Relaxed point defects in CdIn4As4Se (R3m)

Each is one defect in a periodic cell, named by the atoms that it adds and removes. Nearby atoms may have rearranged, and its site needn't be the most stable one. Unless it was free, the lattice is the bulk crystal's, which may come from another functional.

One As vacancy (As27Cd7In28Se7, charge -2, atomic moments summing to 0.6 μB), relaxed in r2SCAN+rVV10:
69
Lattice="-8.5987 -7.4467 0 2.1497 -11.17 0 0 -2.4822 17.6174" pbc="T T T"
Cd -0.033 -7.476 0.021
As -4.297 -7.442 2.534
As -6.445 -18.611 2.55
As -4.293 -14.906 2.58
As -6.446 -11.172 2.587
As -2.15 -11.163 2.579
As -0.009 -7.448 2.621
As -2.152 -3.718 2.573
In -6.434 -8.687 3.436
In -6.439 -16.152 3.47
In -4.284 -12.431 3.453
In 0.012 -12.412 3.454
In -2.15 -8.697 3.485
In -4.285 -4.983 3.464
In 0.006 -4.967 3.46
As -6.439 -16.153 6.13
As -4.277 -12.423 6.117
As 0.004 -12.42 6.121
As -6.425 -8.693 6.089
As -4.277 -4.988 6.125
As 0.024 -4.972 6.111
As -2.115 -8.709 6.157
In -4.281 -17.404 7.016
In -6.42 -13.673 7.005
In -2.13 -13.688 7.031
In -4.279 -9.946 7.014
In -2.108 -6.222 7.02
In 0.028 -2.49 6.976
In 0.052 -9.972 7.098
As -6.423 -13.7 9.647
As 0.045 -2.521 9.605
As -4.324 -17.442 9.653
As -2.147 -13.692 9.683
As -4.286 -9.932 9.653
As -2.077 -6.21 9.663
As 0.137 -10.046 9.772
In -6.427 -11.231 10.538
In -2.128 -11.185 10.54
In -4.252 -7.422 10.503
In -4.29 -14.981 10.563
In 0.044 -7.533 10.567
In -2.084 -3.721 10.557
In -6.288 -18.82 10.904
As -4.291 -7.297 13.135
As -4.555 -15.092 13.215
As 0.095 -14.598 13.2
As -2.263 -11.229 13.179
As -6.48 -10.986 13.171
As 0.06 -7.519 13.215
In -6.805 -8.226 13.533
In -2.121 -15.94 13.901
In -4.466 -12.508 13.945
In 0.255 -11.873 13.854
In -2.218 -8.69 13.899
In 0.013 -4.943 13.912
In -6.644 -16.798 14.061
Se -6.504 -8.636 16.351
Se -0.018 -12.385 16.532
Se -2.176 -16.108 16.567
Se -4.335 -12.396 16.589
Se -2.168 -8.679 16.569
Se -0.017 -4.922 16.577
Se -6.482 -16.141 16.659
Cd -6.427 -21.003 17.546
Cd -4.393 -9.854 17.512
Cd -4.322 -17.441 17.579
Cd -6.488 -13.634 17.595
Cd -2.149 -13.632 17.578
Cd -2.165 -6.187 17.569

One Cd vacancy (As28Cd6In28Se7, charge -2), relaxed in r2SCAN+rVV10:
69
Lattice="-8.5987 -7.4467 0 2.1497 -11.17 0 0 -2.4822 17.6174" pbc="T T T"
As -6.448 -18.615 2.221
As -4.328 -14.903 2.593
As -2.135 -11.188 2.588
As -6.447 -11.146 2.59
As -4.314 -7.451 2.589
As 0.015 -7.458 2.588
As -2.146 -3.708 2.593
In -6.446 -16.284 3.38
In -4.296 -12.42 3.419
In 0.13 -12.354 3.378
In -2.144 -8.702 3.418
In -6.559 -8.624 3.381
In -4.295 -4.968 3.42
In 0.013 -4.978 3.42
As -6.451 -16.144 6.07
As -4.3 -12.407 6.095
As 0.013 -12.401 6.067
As -6.46 -8.676 6.07
As -2.147 -8.685 6.099
As -4.305 -4.961 6.099
As -0.003 -4.961 6.1
In -4.302 -17.384 6.975
In -6.444 -13.671 6.951
In -2.13 -13.65 6.952
In -4.303 -9.925 6.954
In 0.015 -9.94 6.973
In -2.147 -6.21 6.973
In 0.008 -2.479 6.97
As -4.304 -17.375 9.637
As -6.45 -13.652 9.619
As -2.145 -13.648 9.62
As -4.307 -9.93 9.623
As 0.002 -9.924 9.636
As -2.156 -6.203 9.637
As -0.003 -2.479 9.631
In -6.445 -18.626 10.538
In -4.29 -14.895 10.515
In -6.447 -11.179 10.526
In -2.143 -11.175 10.515
In -4.299 -7.46 10.524
In 0.005 -7.448 10.521
In -2.142 -3.727 10.532
As -6.448 -18.638 13.18
As -4.3 -14.89 13.167
As -6.471 -11.16 13.171
As -2.146 -11.178 13.167
As -4.31 -7.449 13.174
As 0.004 -7.437 13.171
As -2.134 -3.714 13.175
In -6.445 -16.16 14.027
In -2.126 -16.135 14.03
In -4.312 -12.405 14.028
In -2.142 -8.698 14.022
In -0.001 -12.416 14.119
In -6.435 -8.694 14.125
In 0.006 -4.982 14.125
Se -6.454 -16.126 16.637
Se -2.158 -16.137 16.642
Se -4.302 -12.396 16.64
Se -2.145 -8.68 16.636
Se 0.176 -12.526 16.678
Se -6.649 -8.798 16.684
Se 0.001 -4.736 16.681
Cd -4.292 -17.499 17.592
Cd -6.558 -13.6 17.591
Cd -2.067 -13.581 17.589
Cd -0.009 -10.056 17.587
Cd -4.402 -9.847 17.59
Cd -2.036 -6.144 17.592

One Cd vacancy (As28Cd6In28Se7, charge -1, atomic moments summing to 0.6 μB), relaxed in r2SCAN+rVV10:
69
Lattice="-8.5987 -7.4467 0 2.1497 -11.17 0 0 -2.4822 17.6174" pbc="T T T"
As -6.444 -18.636 2.204
As -4.331 -14.913 2.571
As -2.137 -11.19 2.566
As -6.447 -11.149 2.569
As 0.016 -7.465 2.567
As -4.305 -7.448 2.567
As -2.138 -3.712 2.568
In -6.462 -16.283 3.409
In -4.307 -12.409 3.441
In 0.107 -12.338 3.404
In -2.153 -8.691 3.44
In -6.555 -8.605 3.404
In -4.304 -4.951 3.442
In 0.007 -4.966 3.447
As -6.448 -16.147 6.077
As -4.296 -12.409 6.099
As 0.016 -12.401 6.073
As -6.456 -8.676 6.073
As -2.145 -8.686 6.104
As -4.299 -4.96 6.103
As 0.002 -4.963 6.107
In -4.299 -17.379 6.993
In -6.442 -13.669 6.971
In -2.13 -13.646 6.972
In -4.305 -9.923 6.972
In 0.009 -9.935 6.992
In -2.147 -6.208 6.993
In 0.008 -2.475 6.986
As -4.302 -17.376 9.642
As -6.447 -13.654 9.626
As -2.142 -13.647 9.627
As -4.305 -9.931 9.629
As 0.004 -9.923 9.643
As -2.155 -6.204 9.646
As -0.001 -2.48 9.635
In -6.444 -18.626 10.542
In -4.288 -14.895 10.52
In -6.448 -11.18 10.529
In -2.143 -11.174 10.521
In -4.299 -7.461 10.533
In 0.006 -7.446 10.529
In -2.142 -3.727 10.539
As -6.449 -18.639 13.181
As -4.299 -14.89 13.167
As -6.471 -11.161 13.17
As -2.145 -11.179 13.168
As -4.312 -7.452 13.179
As 0.004 -7.434 13.175
As -2.133 -3.714 13.177
In -6.446 -16.161 14.016
In -2.127 -16.136 14.02
In -4.312 -12.405 14.017
In -2.141 -8.698 14.011
In -0.001 -12.418 14.111
In -6.439 -8.699 14.119
In 0.006 -4.978 14.119
Se -6.454 -16.129 16.631
Se -2.156 -16.142 16.636
Se -4.301 -12.398 16.633
Se -2.144 -8.684 16.629
Se 0.182 -12.533 16.674
Se -6.656 -8.803 16.683
Se 0.002 -4.73 16.68
Cd -4.291 -17.501 17.561
Cd -6.556 -13.604 17.558
Cd -2.067 -13.587 17.555
Cd -0.007 -10.063 17.555
Cd -4.401 -9.849 17.558
Cd -2.032 -6.152 17.557

One In vacancy (As28Cd7In27Se7, charge -3), loosely relaxed in r2SCAN+rVV10:
69
Lattice="-8.5987 -7.4467 0 2.1497 -11.17 0 0 -2.4822 17.6174" pbc="T T T"
As -6.458 -18.61 2.565
As -4.305 -14.885 2.551
As -6.453 -11.165 2.554
As -2.157 -11.166 2.567
As -4.304 -7.44 2.559
As -0.001 -7.436 2.552
As -2.148 -3.719 2.569
In -6.445 -16.13 3.449
In -6.447 -8.693 3.44
In -2.141 -8.688 3.439
In -4.298 -4.964 3.442
In -4.303 -12.419 3.454
In 0.001 -12.416 3.456
In 0.013 -4.971 3.459
As -6.455 -16.13 6.108
As -4.305 -12.406 6.117
As -0.012 -12.406 6.119
As -6.453 -8.678 6.104
As -2.15 -8.678 6.103
As -4.304 -4.963 6.108
As 0.001 -4.952 6.122
In -4.298 -17.375 7.024
In -6.445 -13.66 7.029
In -2.154 -13.664 7.026
In -4.295 -9.927 7.008
In 0.002 -9.93 7.024
In -2.141 -6.208 7.018
In 0.003 -2.473 7.019
As -4.304 -9.92 9.649
As -4.328 -17.358 9.655
As -6.452 -13.675 9.661
As -2.178 -13.663 9.668
As 0.01 -9.922 9.654
As -2.134 -6.213 9.661
As 0.002 -2.451 9.66
In -6.452 -11.195 10.536
In -2.133 -11.173 10.544
In -4.313 -7.427 10.542
In -2.141 -3.724 10.535
In -6.446 -18.614 10.68
In -4.305 -14.905 10.687
In 0.006 -7.462 10.661
As -6.449 -11.158 13.177
As -2.158 -11.179 13.187
As -4.301 -7.407 13.183
As -2.131 -3.714 13.178
As -6.441 -18.187 13.281
As -4.658 -15.09 13.294
As 0.317 -7.663 13.263
In -2.272 -16.021 13.899
In -4.293 -12.57 13.904
In 0.165 -12.331 13.889
In -6.579 -8.615 13.89
In -2.043 -8.613 13.897
In 0.012 -5.141 13.888
Se -6.442 -16.141 16.32
Se -2.161 -16.139 16.579
Se -4.331 -12.419 16.584
Se -0.006 -12.386 16.574
Se -6.452 -8.661 16.572
Se -2.135 -8.696 16.577
Se 0.021 -4.969 16.571
Cd -4.437 -17.29 17.538
Cd -6.455 -13.829 17.542
Cd -4.306 -9.927 17.549
Cd 0.146 -9.843 17.537
Cd -2.155 -13.649 17.557
Cd -2.139 -6.204 17.558
Cd -0.003 -2.476 17.553

One In vacancy (As28Cd7In27Se7, charge -2, atomic moments summing to 0.6 μB), loosely relaxed in r2SCAN+rVV10:
69
Lattice="-8.5987 -7.4467 0 2.1497 -11.17 0 0 -2.4822 17.6174" pbc="T T T"
As -6.458 -18.609 2.572
As -4.304 -14.885 2.552
As -6.452 -11.17 2.556
As -2.154 -11.166 2.573
As -4.302 -7.442 2.563
As 0.001 -7.431 2.556
As -2.147 -3.718 2.573
In -6.446 -16.126 3.447
In -6.448 -8.694 3.435
In -2.14 -8.687 3.438
In -4.298 -4.963 3.438
In -4.303 -12.418 3.454
In 0 -12.417 3.459
In 0.012 -4.966 3.463
As -6.458 -16.13 6.105
As -4.305 -12.409 6.118
As -0.015 -12.409 6.123
As -6.453 -8.683 6.099
As -2.151 -8.677 6.102
As -4.301 -4.964 6.103
As -0.001 -4.95 6.126
In -4.299 -17.377 6.994
In -6.447 -13.659 7.017
In -2.158 -13.669 7.022
In -4.295 -9.928 6.998
In -0.003 -9.93 7.011
In -2.142 -6.208 7.011
In 0.001 -2.468 7.015
As -4.32 -17.361 9.628
As -4.303 -9.919 9.642
As 0.003 -9.919 9.644
As -6.461 -13.675 9.653
As -2.181 -13.665 9.67
As -2.132 -6.211 9.657
As 0.002 -2.448 9.664
In -6.45 -11.192 10.523
In -2.14 -11.173 10.535
In -4.313 -7.426 10.529
In -2.146 -3.722 10.53
In -6.444 -18.591 10.642
In -4.318 -14.914 10.658
In -0.002 -7.462 10.661
As -6.477 -11.161 13.165
As -2.177 -11.186 13.178
As -4.27 -7.403 13.172
As -2.125 -3.701 13.174
As -6.423 -18.238 13.258
As -4.655 -15.099 13.271
As 0.348 -7.681 13.263
In -2.273 -16.019 13.921
In -4.332 -12.55 13.944
In 0.118 -12.316 13.938
In -6.524 -8.604 13.933
In -2.027 -8.611 13.917
In -0.006 -5.149 13.921
Se -6.439 -16.142 16.283
Se -2.158 -16.137 16.582
Se -4.335 -12.426 16.597
Se 0.002 -12.375 16.595
Se -6.448 -8.656 16.589
Se -2.128 -8.698 16.581
Se 0.026 -4.978 16.58
Cd -4.444 -17.273 17.544
Cd 0.16 -9.824 17.548
Cd -6.457 -13.852 17.552
Cd -2.152 -13.651 17.569
Cd -4.298 -9.925 17.559
Cd -2.139 -6.207 17.568
Cd 0.002 -2.482 17.566

One interstitial Se atom (As28Cd7In28Se8, charge -2), loosely relaxed in r2SCAN+rVV10:
71
Lattice="-8.5987 -7.4467 0 2.1497 -11.17 0 0 -2.4822 17.6174" pbc="T T T"
Cd -4.788 -15.437 0.003
Cd -5.859 -11.207 0.019
Cd -0.185 -6.873 0.004
Cd -2.579 -3.502 0.026
As -6.47 -18.637 2.58
As -4.352 -14.945 2.569
As -6.405 -11.164 2.584
As -2.138 -11.169 2.574
As -4.301 -7.44 2.595
As -0.028 -7.4 2.582
As -2.183 -3.711 2.596
In -6.488 -16.152 3.449
In -4.282 -12.452 3.418
In -6.445 -8.693 3.447
In -2.141 -8.697 3.444
In 0.012 -4.938 3.429
In -0.003 -12.42 3.49
In -4.322 -4.969 3.458
As -6.477 -16.14 6.109
As -4.288 -12.418 6.088
As -0.005 -12.409 6.141
As -6.436 -8.679 6.107
As -2.152 -8.687 6.105
As -4.31 -4.962 6.114
As 0.001 -4.936 6.093
In -4.306 -17.376 6.984
In -6.443 -13.654 6.958
In -2.151 -13.662 6.995
In -4.288 -9.944 6.992
In -0.008 -9.935 7.009
In -2.138 -6.208 6.961
In 0.021 -2.471 6.984
As -4.302 -17.362 9.628
As -6.442 -13.657 9.611
As -2.147 -13.647 9.629
As -4.288 -9.922 9.648
As 0.01 -9.921 9.648
As -2.141 -6.193 9.603
As 0.022 -2.465 9.618
In -6.431 -18.62 10.536
In -4.285 -14.89 10.531
In -6.439 -11.187 10.511
In -2.125 -11.178 10.53
In -4.286 -7.427 10.514
In 0.006 -7.44 10.52
In -2.122 -3.716 10.498
As -6.473 -11.183 13.146
As -2.131 -3.708 13.114
As -6.44 -18.608 13.171
As -4.259 -14.895 13.169
As -2.085 -11.19 13.167
As -4.278 -7.365 13.156
As 0.014 -7.408 13.158
In -4.28 -12.399 13.946
In -6.4 -8.688 13.948
In -2.142 -8.691 13.941
In -6.429 -16.121 14.033
In 0.059 -12.429 14.205
In 0 -4.963 14.197
In -2.106 -16.092 14.254
Se -0.08 -14.966 16.262
Se -6.592 -9.095 16.539
Se -2.379 -8.423 16.548
Se -6.446 -16.08 16.642
Se -3.923 -12.337 16.552
Se -2.904 -16.398 16.719
Se 0.225 -11.759 16.718
Se 0.475 -5.424 16.707
Cd -1.772 -13.528 17.606
Cd -4.302 -9.916 17.613
Cd -0.14 -2.888 17.609

One interstitial Se atom (As28Cd7In28Se8, charge -1, atomic moments summing to 0.7 μB), relaxed in r2SCAN+rVV10:
71
Lattice="-8.5987 -7.4467 0 2.1497 -11.17 0 0 -2.4822 17.6174" pbc="T T T"
Cd -4.657 -15.42 0.042
Cd -6.086 -11.236 0.027
Cd -4.293 -7.417 0.014
Cd -0.147 -0.339 0.01
Cd -0.115 -6.95 0.063
Cd -1.987 -10.788 0.176
As -6.47 -18.614 2.59
As -4.343 -14.915 2.585
As -6.443 -11.151 2.601
As -4.312 -7.421 2.608
As -0.03 -7.394 2.622
As -2.18 -3.693 2.572
As -2.161 -11.114 2.713
In -4.317 -12.427 3.443
In -6.478 -16.137 3.46
In 0.004 -12.413 3.488
In -6.455 -8.678 3.458
In -2.162 -8.634 3.527
In -4.311 -4.945 3.458
In -0.013 -4.925 3.459
As -6.463 -16.141 6.109
As -4.286 -12.431 6.104
As 0 -12.413 6.137
As -6.441 -8.686 6.113
As -4.293 -4.957 6.109
As 0.003 -4.939 6.111
As -2.149 -8.664 6.164
In -4.287 -17.376 6.964
In -6.443 -13.66 6.962
In -2.136 -13.666 7.007
In -4.29 -9.954 6.976
In 0.005 -9.941 6.994
In -2.133 -6.187 6.999
In 0.015 -2.477 6.998
As -4.275 -17.371 9.605
As -6.439 -13.67 9.608
As -2.12 -13.667 9.646
As -4.28 -9.954 9.623
As 0.023 -9.943 9.632
As -2.129 -6.203 9.635
As 0.017 -2.491 9.635
In -6.402 -18.628 10.483
In -4.278 -14.901 10.497
In -6.428 -11.201 10.489
In -2.115 -11.192 10.506
In -4.277 -7.469 10.469
In 0.02 -7.471 10.496
In -2.111 -3.743 10.558
As -6.413 -18.622 13.111
As -4.282 -14.904 13.135
As -6.443 -11.197 13.126
As -2.096 -11.19 13.15
As 0.023 -7.452 13.135
As -4.281 -7.446 13.103
As -2.146 -3.74 13.194
In -4.262 -12.422 13.942
In -6.409 -8.711 13.948
In -2.131 -8.702 13.948
In -6.425 -16.157 14.001
In -2.169 -16.18 14.103
In 0.063 -12.41 14.09
In 0.034 -4.996 14.076
Se -0.353 -14.679 16.473
Se -6.567 -9.077 16.543
Se -2.708 -16.496 16.615
Se -6.382 -16.13 16.621
Se -4.111 -12.346 16.568
Se 0.393 -11.791 16.599
Se -2.293 -8.509 16.56
Se 0.271 -5.339 16.642
Cd -2.366 -6 17.588

One interstitial As atom (As29Cd7In28Se7, charge +1), relaxed in r2SCAN+rVV10:
71
Lattice="-8.5987 -7.4467 0 2.1497 -11.17 0 0 -2.4822 17.6174" pbc="T T T"
Cd -2.234 -11.218 0.016
Cd -4.369 -7.484 0.027
Cd -2.226 -3.739 0.021
Cd -6.49 -11.19 0.056
Cd -4.468 -14.988 0.198
As 1.943 -11.653 2.225
As -0.282 -7.35 2.485
As -2.188 -11.156 2.609
As -6.444 -11.07 2.649
As -4.433 -7.408 2.613
As -2.068 -3.829 2.605
As -4.161 -14.761 2.814
In 1.398 -9.217 2.798
In -0.155 -12.573 3.48
In -2.328 -8.685 3.476
In -6.579 -8.557 3.537
In -4.161 -4.981 3.547
In 0.123 -4.954 3.549
In -4.328 -12.255 3.605
As -5.174 -16.453 4.294
As 0.059 -12.342 6.101
As -2.113 -8.592 6.107
As -4.203 -12.285 6.219
As -6.443 -8.593 6.185
As -4.232 -4.904 6.201
As 0.056 -4.898 6.179
As -6.269 -15.939 6.428
In 0.069 -9.845 6.902
In -2.06 -13.593 7.039
In -4.25 -9.807 7.031
In -2.082 -6.147 7.043
In 0.037 -2.424 7.041
In -6.355 -13.423 7.135
In -4.161 -17.344 7.226
As 0.043 -9.91 9.564
As -6.412 -13.589 9.75
As -2.118 -13.625 9.673
As -4.275 -9.872 9.669
As -2.111 -6.189 9.681
As 0.004 -2.459 9.685
As -4.247 -17.364 9.826
In -6.444 -18.605 10.537
In -2.11 -11.136 10.471
In 0.042 -7.466 10.486
In -4.254 -14.858 10.568
In -6.415 -11.104 10.563
In -4.226 -7.433 10.6
In -2.133 -3.722 10.55
As -2.164 -11.164 13.12
As 0.005 -7.501 13.122
As -6.472 -18.611 13.183
As -4.291 -14.886 13.217
As -0.024 -14.91 13.196
As -6.452 -11.143 13.197
As -4.301 -7.434 13.226
In 0.005 -5.025 13.9
In -6.437 -16.144 14.03
In -4.296 -12.406 14.009
In -0.025 -12.419 13.973
In -6.46 -8.671 14.026
In -2.151 -8.709 13.985
In -2.159 -16.147 14.098
Se -0.052 -5.153 16.499
Se -4.355 -12.424 16.63
Se -0.109 -12.426 16.592
Se -2.278 -8.684 16.586
Se -6.499 -16.158 16.665
Se -2.293 -16.21 16.731
Se -6.529 -8.702 16.652
Cd -0.101 -2.646 17.273
Cd -0.132 -9.907 17.502

One interstitial As atom (As29Cd7In28Se7, charge -1), loosely relaxed in r2SCAN+rVV10:
71
Lattice="-8.5987 -7.4467 0 2.1497 -11.17 0 0 -2.4822 17.6174" pbc="T T T"
Cd -1.975 -3.652 0.041
Cd -4.134 -14.858 0.055
Cd -4.217 -7.253 0.074
Cd -0.119 -7.349 0.052
Cd -6.414 -10.707 0.244
As -6.478 -18.581 2.57
As -4.326 -14.871 2.63
As -2.184 -11.148 2.571
As -0.071 -7.43 2.632
As -2.17 -3.692 2.623
As -4.327 -7.405 2.653
As -6.497 -11.093 2.768
In -6.49 -16.118 3.444
In -0.024 -12.378 3.45
In -4.309 -12.391 3.46
In -2.19 -8.693 3.491
In -6.486 -8.608 3.54
In -0.045 -4.969 3.491
In -4.315 -4.934 3.493
As -6.48 -16.134 6.1
As -4.32 -12.41 6.118
As -0.022 -12.399 6.101
As -2.197 -8.701 6.134
As -0.029 -5.004 6.122
As -4.313 -4.942 6.133
As -6.479 -8.654 6.17
In -0.025 -2.524 6.923
In -4.314 -17.344 6.995
In -6.454 -13.671 6.982
In -2.159 -13.64 6.996
In -4.334 -9.948 7.001
In -0.024 -9.93 6.978
In -2.182 -6.227 6.994
As -0.023 -2.593 9.549
As -4.328 -17.392 9.621
As -6.456 -13.699 9.623
As -2.178 -13.681 9.637
As -4.327 -9.971 9.641
As -0.028 -9.958 9.615
As -2.191 -6.247 9.63
In -6.467 -18.737 10.344
In -6.464 -11.232 10.5
In -2.161 -11.21 10.512
In -4.338 -7.494 10.493
In -0.017 -7.477 10.481
In -2.172 -3.77 10.493
In -4.308 -14.937 10.555
As -6.486 -18.794 12.941
As -6.46 -11.231 13.144
As -4.345 -7.493 13.132
As -0.044 -7.496 13.122
As -2.19 -3.795 13.134
As -4.408 -14.991 13.184
As -2.191 -11.246 13.152
In -6.586 -16.37 13.924
In -2.199 -16.191 13.988
In -0.007 -12.484 13.975
In -2.187 -8.755 13.96
In -6.489 -8.745 13.972
In -0.01 -5.024 13.975
In -4.336 -12.512 14.052
As -6.54 -17.179 16.353
Se -5.321 -15.068 16.54
Se -1.955 -16.179 16.593
Se -0.072 -12.425 16.59
Se -4.126 -12.13 16.629
Se -6.36 -8.704 16.584
Se -2.143 -8.555 16.573
Se 0.054 -4.832 16.593
Cd -6.447 -20.935 17.575
Cd -2.202 -13.708 17.582

One interstitial As atom (As29Cd7In28Se7, charge -3), loosely relaxed in r2SCAN+rVV10:
71
Lattice="-8.5987 -7.4467 0 2.1497 -11.17 0 0 -2.4822 17.6174" pbc="T T T"
Cd -6.427 -18.589 0.033
Cd -4.29 -14.88 0.041
Cd -4.273 -7.364 0.045
Cd -2.189 -11.181 0.097
Cd 0.075 -7.456 0.139
As -6.399 -18.629 2.631
As -4.247 -14.928 2.634
As -6.393 -11.229 2.557
As -4.247 -7.449 2.631
As -2.056 -3.69 2.578
As -2.129 -11.18 2.689
As 0.069 -7.49 2.736
In -6.391 -8.761 3.419
In -4.185 -4.955 3.437
In -4.266 -12.465 3.517
In 0.052 -12.414 3.532
In 0.066 -4.976 3.489
In -6.343 -16.191 3.595
In -2.117 -8.703 3.576
As -6.434 -8.793 6.022
As -4.087 -4.883 6.03
As -4.282 -12.547 6.141
As 0.075 -4.823 6.108
As -6.675 -16.015 6.229
As -0.003 -12.307 6.166
As -2.319 -8.625 6.204
In -2.07 -13.659 7.033
In -4.38 -10.104 7.011
In -1.988 -6.113 7.036
In -0.007 -2.375 7.046
In -6.502 -13.563 7.114
In -0.198 -9.846 7.097
In -5.545 -6.667 7.255
As -5.47 -16.727 8.257
In -4.36 -7.377 9.639
As -2.158 -13.704 9.659
As -4.318 -10.015 9.655
As -0.127 -9.984 9.744
As -2.012 -6.166 9.68
As -0.003 -2.404 9.679
As -6.43 -13.572 9.757
In -4.307 -15.121 10.23
In -6.314 -18.466 10.278
In -2.237 -11.244 10.64
In -6.479 -11.109 10.605
In 0.065 -7.491 10.562
In -2.124 -3.7 10.556
As -4.017 -17.548 11.214
As -4.22 -7.462 13.036
As -6.547 -18.655 13.109
As -4.283 -14.792 13.088
As -0.041 -14.888 13.211
As -6.452 -11.078 13.248
As 0.041 -7.471 13.218
As -2.187 -11.168 13.289
In -6.344 -16.178 13.916
In 0.009 -4.963 13.938
In -2.217 -16.202 13.958
In -6.418 -8.537 13.96
In -4.339 -12.427 14.097
In -0.009 -12.413 14.094
In -2.16 -8.647 14.093
Se -6.432 -16.166 16.593
Se -2.151 -16.109 16.635
Se -6.439 -8.659 16.628
Se 0.035 -4.925 16.597
Se -4.307 -12.353 16.732
Se -0.034 -12.419 16.737
Se -2.054 -8.68 16.74
Cd -6.453 -13.697 17.588
Cd -2.115 -6.147 17.604

One interstitial As atom (As29Cd7In28Se7, charge +2, atomic moments summing to 0.5 μB), loosely relaxed in r2SCAN+rVV10:
71
Lattice="-8.5987 -7.4467 0 2.1497 -11.17 0 0 -2.4822 17.6174" pbc="T T T"
Cd -6.429 -11.196 0.007
As -6.339 -18.591 2.543
As -4.283 -7.554 2.549
As -2.116 -3.74 2.516
As -4.334 -14.864 2.565
As -6.396 -11.196 2.599
As -2.174 -11.138 2.559
As 0.005 -7.477 2.57
In 0.049 -12.222 3.332
In -4.445 -5.107 3.317
In -6.443 -16.143 3.446
In 0.096 -5.028 3.436
In -4.244 -12.429 3.494
In -6.423 -8.749 3.477
In -2.106 -8.696 3.484
As -2.614 -3.477 4.978
As -6.48 -16.128 6.092
As -4.329 -12.403 6.128
As 0.037 -12.355 6.128
As -6.41 -8.685 6.114
As -2.184 -8.687 6.119
As -4.328 -5.014 6.145
As -0.014 -4.95 6.107
In -4.433 -17.422 7.041
In -6.464 -13.657 7.004
In -4.292 -9.941 7.039
In 0.072 -2.473 7.032
In -2.242 -13.591 7.129
In -0.028 -9.815 7.059
In -2.123 -6.246 7.055
As -6.441 -13.656 9.637
As -4.272 -17.365 9.651
As -2.123 -13.653 9.728
As -4.291 -9.935 9.663
As 0.016 -9.94 9.673
As -2.128 -6.211 9.673
As 0.026 -2.48 9.656
In -6.412 -18.626 10.512
In -4.297 -14.894 10.517
In -6.43 -11.191 10.518
In -2.138 -11.163 10.54
In -4.272 -7.462 10.51
In 0.03 -7.456 10.525
In -2.097 -3.74 10.528
As -6.433 -18.612 13.147
As -4.286 -7.44 13.149
As -4.296 -14.893 13.151
As -6.439 -11.171 13.156
As -2.138 -11.164 13.172
As 0.01 -7.444 13.164
As -2.129 -3.724 13.164
In -6.435 -16.144 13.981
In -2.136 -16.135 13.965
In -4.284 -12.421 13.974
In 0.025 -12.416 13.973
In -6.426 -8.693 13.965
In -2.135 -8.689 13.987
In 0.025 -4.974 13.999
Se -6.459 -16.135 16.598
Se -2.193 -16.105 16.596
Se -4.315 -12.423 16.589
Se 0.005 -12.41 16.594
Se -6.442 -8.683 16.585
Se -2.155 -8.709 16.618
Se 0.02 -4.968 16.63
Cd -2.186 -6.196 17.409
Cd -6.442 -21.084 17.564
Cd -4.325 -17.388 17.583
Cd -2.152 -13.618 17.578
Cd -4.323 -9.955 17.568
Cd 0.015 -9.94 17.593

One interstitial As atom (As29Cd7In28Se7, charge -2, atomic moments summing to 0.5 μB), loosely relaxed in r2SCAN+rVV10:
71
Lattice="-8.5987 -7.4467 0 2.1497 -11.17 0 0 -2.4822 17.6174" pbc="T T T"
Cd -4.279 -14.894 0.028
Cd -6.445 -11.209 0.002
Cd -8.535 -7.419 0.017
Cd -4.28 -7.359 0.03
Cd -2.182 -11.227 0.073
Cd 0.066 -7.468 0.102
As -6.39 -18.641 2.618
As -4.241 -14.925 2.623
As -6.393 -11.209 2.59
As -4.241 -7.449 2.616
As -2.085 -3.708 2.594
As -2.123 -11.197 2.666
As 0.071 -7.486 2.701
In -6.375 -8.735 3.446
In -6.346 -16.193 3.543
In -4.261 -12.464 3.513
In 0.057 -12.423 3.516
In -2.107 -8.715 3.525
In -4.21 -4.979 3.467
In 0.058 -4.98 3.469
As -4.262 -12.545 6.142
As -6.397 -8.765 6.072
As -4.121 -4.923 6.088
As 0.086 -4.84 6.093
As -6.579 -16.072 6.2
As 0.018 -12.33 6.155
As -2.267 -8.644 6.162
In -2.054 -13.665 7.035
In -4.327 -10.094 6.978
In -0.135 -9.853 7.046
In -1.979 -6.141 6.983
In 0.02 -2.391 7.033
In -6.489 -13.606 7.061
In -5.57 -6.661 7.406
As -5.491 -16.72 8.354
As -4.342 -10.005 9.627
As -2.027 -6.148 9.631
As -2.169 -13.674 9.663
As -6.486 -13.547 9.71
As -0.167 -9.949 9.706
As -0.028 -2.414 9.666
In -4.287 -7.416 10.073
In -6.436 -18.505 10.323
In -4.345 -15.007 10.255
In -2.255 -11.214 10.635
In -6.504 -11.1 10.595
In 0.04 -7.476 10.561
In -2.148 -3.697 10.554
As -4.178 -17.459 11.188
As -4.169 -7.483 13.025
As -6.567 -18.639 13.131
As -4.294 -14.771 13.098
As -0.027 -14.887 13.201
As -6.446 -11.08 13.231
As 0.051 -7.449 13.21
As -2.184 -11.168 13.28
In -6.351 -16.16 13.947
In -2.21 -16.188 13.905
In -6.422 -8.538 13.896
In 0.016 -4.949 13.964
In -4.333 -12.408 14.122
In -0.02 -12.422 14.108
In -2.111 -8.665 14.082
Se -6.428 -16.157 16.609
Se -2.15 -16.142 16.58
Se -6.421 -8.652 16.57
Se 0.037 -4.936 16.611
Se -4.297 -12.358 16.744
Se -0.023 -12.444 16.738
Se -2.063 -8.675 16.713
Cd -2.126 -6.149 17.615
